Relaxed surfaces of SeZnCl (P-3m1)

Miller indices refer to the conventional cell with roughly a = 4.0 Å, c = 11.5 Å. A slab's termination, or an adsorbate's site, needn't be the most stable one. Unless it was free, the lattice is the bulk crystal's, which may come from another functional.

A (11-22) slab (12 Cl, 12 Se and 12 Zn atoms), relaxed in r2SCAN+rVV10 with the first 16 atoms held:
36
Lattice="7.0096 0 0 0 11.8704 0 0 0 26.3137" pbc="T T F"
Cl 1.168 4.475 10.775
Zn 2.337 11.084 11.019
Zn 1.168 6.448 11.49
Cl 2.337 1.187 11.735
Se 3.505 7.286 11.794
Se 3.505 9.556 12.617
Cl 4.673 3.785 12.677
Zn 5.841 10.394 12.921
Zn 4.673 5.759 13.393
Cl 5.841 0.497 13.637
Se 0 6.596 13.696
Se 0 8.866 14.52
Cl 1.168 3.095 14.579
Zn 2.337 9.704 14.823
Zn 1.168 5.069 15.295
Cl 2.337 11.678 15.539
Cl 0.562 6.639 6.73
Zn 2.319 7.232 7.749
Se 3.989 8.993 7.907
Cl 3.884 5.701 8.531
Se 3.264 11.112 8.746
Cl 6.813 1.459 8.799
Zn 5.467 11.795 9.292
Zn 4.81 7.467 9.636
Se 0.166 7.989 9.86
Se 6.963 10.221 10.743
Se 3.551 5.932 15.57
Se 3.338 8.163 16.454
Zn 5.705 8.685 16.678
Zn 5.047 4.358 17.022
Cl 3.701 2.823 17.515
Se 0.241 5.04 17.568
Cl 6.63 10.452 17.783
Se 6.526 7.159 18.407
Zn 1.186 8.921 18.565
Cl 2.943 9.514 19.584

A (11-23) slab (12 Cl, 12 Se and 12 Zn atoms), relaxed in r2SCAN+rVV10 with the first 16 atoms held:
36
Lattice="7.0096 0 0 3.5048 12.7035 0 0 0 26.8395" pbc="T T F"
Se 7.01 8.93 11.33
Zn 8.178 5.059 11.528
Zn 9.346 9.712 11.756
Se 3.505 5.841 11.954
Cl 4.673 2.247 12.303
Cl 9.346 11.556 12.759
Se 3.505 7.963 13.108
Zn 4.673 4.092 13.306
Zn 5.841 8.745 13.534
Se 7.01 4.874 13.732
Cl 1.168 1.28 14.08
Cl 5.841 10.589 14.537
Se 7.01 6.996 14.886
Zn 1.168 3.125 15.083
Zn 2.337 7.778 15.311
Se 3.505 3.907 15.509
Cl 7.568 6.212 6.739
Zn 2.273 6.541 7.934
Se 4.008 8.19 8.376
Cl 3.779 4.846 8.495
Se 3.302 10.154 9.542
Zn 4.799 6.39 9.828
Cl 6.908 12.284 9.874
Zn 5.512 10.744 10.146
Se 7.178 6.834 10.155
Cl 0.964 3.274 10.4
Cl 9.55 9.563 16.44
Zn 5.003 2.093 16.694
Se 3.336 6.003 16.684
Cl 3.606 0.553 16.965
Zn 5.715 6.447 17.011
Se 7.212 2.683 17.297
Cl 6.735 7.991 18.344
Se 6.507 4.647 18.464
Zn 8.241 6.296 18.906
Cl 2.946 6.625 20.101

A (11-21) slab (12 Cl, 12 Se and 12 Zn atoms), relaxed in r2SCAN+rVV10 with the first 14 atoms held:
36
Lattice="7.0096 0 0 3.5048 11.3412 0 0 0 25.4553" pbc="T T F"
Se 3.505 9.431 10.521
Se 7.01 0.466 10.952
Zn 2.337 1.343 11.111
Cl 2.337 3.408 11.486
Cl 4.673 6.128 11.979
Zn 4.673 8.193 12.353
Se 7.01 9.07 12.512
Se 3.505 0.105 12.943
Zn 5.841 0.982 13.102
Cl 5.841 3.047 13.477
Cl 8.178 5.767 13.97
Zn 8.178 7.832 14.344
Se 3.505 8.709 14.503
Se 3.505 11.085 14.934
Cl 3.157 2.664 6.197
Se 3.509 11.237 6.946
Zn 1.445 1.793 7.129
Cl 4.376 7.301 7.929
Zn 4.529 9.434 8.08
Cl 7.039 3.154 8.432
Se 6.982 9.885 8.552
Zn 5.982 1.167 8.693
Se 3.54 0.834 9.004
Cl 8.06 6.521 10.233
Zn 8.178 8.64 10.263
Zn 2.336 0.535 15.192
Cl 2.454 2.654 15.222
Se 6.974 8.341 16.451
Zn 4.533 8.008 16.762
Se 7.038 10.632 16.903
Cl 3.476 6.021 17.024
Zn 9.49 11.083 17.376
Cl 6.138 1.874 17.527
Zn 9.07 7.382 18.326
Se 3.501 9.28 18.51
Cl 7.357 6.511 19.258

A (0001) slab (2 Cl, 2 Se and 2 Zn atoms), relaxed in r2SCAN+rVV10 with the first 4 atoms held:
6
Lattice="4.047 0 0 -2.0235 3.5048 0 0 0 22.3356" pbc="T T F"
Zn 2.023 1.168 9.069
Se 0 0 9.96
Se 0 0 12.375
Zn 0 2.337 13.266
Cl 2.023 1.168 6.972
Cl 0 2.337 15.364

A (0001) slab (4 Cl, 4 Se and 4 Zn atoms), relaxed in r2SCAN+rVV10 with the first 6 atoms held:
12
Lattice="4.047 0 0 -2.0235 3.5048 0 0 0 33.4949" pbc="T T F"
Se 0 0 12.375
Zn 0 2.337 13.266
Cl 0 2.337 15.366
Cl 2.023 1.168 18.129
Zn 2.023 1.168 20.229
Se 0 0 21.12
Cl 2.023 1.168 6.971
Zn 2.023 1.168 9.07
Se 0 0 9.964
Se 0 0 23.531
Zn 0 2.337 24.425
Cl 0 2.337 26.524
